Relaxed surfaces of Ba3Cu2Se2F4 (I4/mmm)

Miller indices refer to the conventional cell with roughly a = 4.3 Å, c = 24.6 Å. A slab's termination, or an adsorbate's site, needn't be the most stable one. Unless it was free, the lattice is the bulk crystal's, which may come from another functional.

A (105) slab (12 Ba, 8 Cu, 16 F and 8 Se atoms), relaxed in r2SCAN:
44
Lattice="4.2671 0 0 -2.1336 16.2295 0 0 0 27.5209" pbc="T T F"
F 0 0.914 7.904
F 2.134 4.799 8.324
Ba 2.133 14.62 8.586
Ba 2.134 2.241 8.825
Cu 2.133 10.848 8.776
Se 0 12.068 8.933
Se 2.134 8.485 8.961
Ba 0 5.972 9.312
F 0 15.804 9.427
Cu 0 9.548 9.798
F 0 3.369 9.877
F 2.134 14.448 11.102
F 2.134 1.974 11.419
Cu 2.133 8.144 11.41
Ba 2.133 11.84 11.78
Se 2.134 5.755 12.085
Ba 0 15.655 12.134
Se 0 9.319 12.359
Ba 0 3.193 12.536
F 0 13.068 12.761
Cu 0 6.9 12.866
F 0 0.591 13.108
F 2.134 11.634 14.413
Cu 2.133 5.326 14.654
F 0 15.387 14.76
Ba 2.134 9.033 14.985
Se 2.134 2.907 15.162
Se 0 6.471 15.436
Ba 0 12.8 15.386
Ba 0 0.386 15.741
Cu 0 4.082 16.111
F 0 10.252 16.102
F 2.134 14.007 16.419
F 2.134 8.856 17.644
Cu 2.134 2.677 17.723
F 0 12.652 18.094
Ba 2.134 6.254 18.209
Se 2.134 0.158 18.588
Se 0 3.741 18.559
Cu 0 1.378 18.745
Ba 0 9.985 18.696
Ba 2.134 13.835 18.935
F 0 7.426 19.197
F 2.134 11.312 19.617

A (103) slab (9 Ba, 6 Cu, 12 F and 6 Se atoms), relaxed in r2SCAN with the first 11 atoms held:
33
Lattice="4.2671 0 0 -2.1336 13.8045 0 0 0 26.5221" pbc="T T F"
Se 0 2.226 11.681
F 2.134 12.234 12.102
Cu 2.134 3.44 12.316
F 0 8.45 12.53
Ba 0 13.618 12.826
Ba 2.134 9.847 13.261
Ba 0 6.077 13.696
F 0 11.245 13.992
Cu 0 2.451 14.206
F 2.134 7.461 14.42
Se 2.134 3.664 14.841
Se 0 4.497 8.043
F 0 0.429 8.282
Ba 2.134 1.763 8.918
F 0 10.412 8.858
Cu 2.134 4.985 9.041
Ba 2.134 11.854 9.454
Ba 0 8.013 9.944
F 0 13.23 10.166
Cu 0 4.295 10.456
F 2.134 9.383 10.581
Se 2.134 5.796 11.285
Se 0 0.094 15.237
F 2.134 10.312 15.941
Cu 2.134 1.595 16.066
F 0 6.465 16.356
Ba 0 11.682 16.578
Ba 2.134 7.84 17.068
Cu 0 0.906 17.481
Ba 0 4.127 17.604
F 0 9.282 17.664
F 2.134 5.461 18.24
Se 2.134 1.393 18.479

A (101) slab (9 Ba, 6 Cu, 12 F and 6 Se atoms), relaxed in r2SCAN with the first 11 atoms held:
33
Lattice="4.2671 0 0 -2.1336 12.4156 0 0 0 27.8689" pbc="T T F"
F 0 1.187 12.104
Ba 2.134 2.726 12.372
Cu 0 5.658 12.884
Se 2.134 7.007 13.119
F 0 10.128 13.663
Ba 2.134 11.682 13.934
F 2.134 0.821 14.205
Se 0 3.942 14.75
Cu 2.134 5.291 14.985
Ba 0 8.223 15.497
F 2.134 9.762 15.765
F 0 2.421 7.788
Ba 2.134 3.756 8.315
Se 2.134 7.378 8.767
Cu 0 6.451 9.359
F 0 11.19 9.495
Ba 0 0.209 9.621
F 2.134 1.725 9.886
Se 0 4.462 10.684
Cu 2.134 6.211 10.885
Ba 0 9.159 11.133
F 2.134 10.63 11.457
F 0 0.319 16.412
Ba 2.134 1.79 16.736
Cu 0 4.738 16.984
Se 2.134 6.487 17.184
F 0 9.224 17.983
Ba 2.134 10.74 18.248
F 0 12.174 18.374
Cu 2.134 4.498 18.51
Se 0 3.571 19.101
Ba 0 7.193 19.554
F 2.134 8.528 20.081

A (102) slab (18 Ba, 12 Cu, 24 F and 12 Se atoms), relaxed in r2SCAN with the first 24 atoms held:
66
Lattice="4.2671 0 0 0 25.9077 0 0 0 28.8623" pbc="T T F"
Ba 2.134 2.261 12.443
Ba 0 8.584 12.39
F 2.134 10.059 12.904
F 2.134 23.013 12.904
Se 2.134 16.732 12.973
Cu 0 5.071 13.424
Cu 0 18.025 13.424
Ba 0 24.502 13.424
F 2.134 0.084 13.943
Se 2.134 6.365 13.875
F 2.134 13.037 13.943
Ba 2.134 20.835 14.404
Ba 0 14.512 14.458
F 0 9.356 14.919
F 0 22.31 14.919
Se 0 3.075 14.987
Cu 2.134 4.368 15.438
Ba 2.134 10.845 15.438
Cu 2.134 17.322 15.438
Se 0 18.616 15.89
F 0 12.335 15.958
F 0 25.289 15.958
Ba 0 7.179 16.419
Ba 2.134 0.855 16.472
F 0 2.574 7.887
Ba 2.134 3.804 8.604
F 2.134 24.48 8.925
Se 2.134 18.507 9.035
Ba 0 0.042 9.319
Se 2.134 7.317 9.593
F 2.134 1.534 9.823
F 2.134 14.497 9.852
Cu 0 6.35 10.016
Cu 0 19.109 9.96
Ba 0 15.884 10.299
Ba 2.134 22.205 10.408
F 0 23.683 10.779
Se 0 4.194 11.079
F 0 10.852 11.087
Ba 2.134 12.291 11.371
Cu 2.134 5.865 11.524
Cu 2.134 18.603 11.456
F 0 0.718 11.821
F 0 13.802 11.883
Se 0 20.23 12.061
Se 2.134 15.117 16.801
F 2.134 8.722 17.042
F 2.134 21.546 16.979
Cu 0 3.575 17.339
Cu 0 16.745 17.406
Ba 0 23.056 17.491
Se 2.134 5.245 17.783
F 2.134 24.496 17.775
F 2.134 11.665 18.083
Ba 0 13.142 18.454
Ba 2.134 19.464 18.563
Cu 2.134 3.09 18.846
Cu 2.134 16.238 18.902
F 0 7.905 19.039
F 0 20.85 19.011
Se 0 2.123 19.269
Ba 2.134 9.398 19.543
Se 0 16.84 19.827
F 0 10.868 19.938
Ba 0 5.635 20.258
F 2.134 6.866 20.975
